Relaxed crystal structures

Cs2Pd3Te4 (Fmmm), relaxed in r2SCAN:
{"group": "Fmmm", "cell": {"a": 6.953, "b": 11.954, "c": 14.957}, "sites": [["Cs", "8i", 0, 0, 0.3552], ["Pd", "4a", 0, 0, 0], ["Pd", "8e", 0.25, 0.25, 0], ["Te", "16m", 0, 0.1671, 0.1152]]}

Cs2Pd2TeSe4 (Fmmm), relaxed in r2SCAN:
{"group": "Fmmm", "cell": {"a": 6.526, "b": 12.388, "c": 14.187}, "sites": [["Cs", "8i", 0, 0, 0.3497], ["Te", "4a", 0, 0, 0], ["Pd", "8e", 0.25, 0.25, 0], ["Se", "16m", 0, 0.1863, 0.1193]]}

Cs2HgNi2S4 (Fmmm), relaxed in r2SCAN:
{"group": "Fmmm", "cell": {"a": 6.047, "b": 10.94, "c": 14.873}, "sites": [["Cs", "8i", 0, 0, 0.3339], ["Hg", "4a", 0, 0, 0], ["Ni", "8e", 0.25, 0.25, 0], ["S", "16m", 0, 0.1955, 0.102]]}

Cs2HgPt2Se4 (Fmmm), relaxed in r2SCAN:
{"group": "Fmmm", "cell": {"a": 6.811, "b": 11.588, "c": 14.52}, "sites": [["Cs", "8i", 0, 0, 0.3437], ["Hg", "4a", 0, 0, 0], ["Pt", "8e", 0.25, 0.25, 0], ["Se", "16m", 0, 0.1896, 0.1145]]}
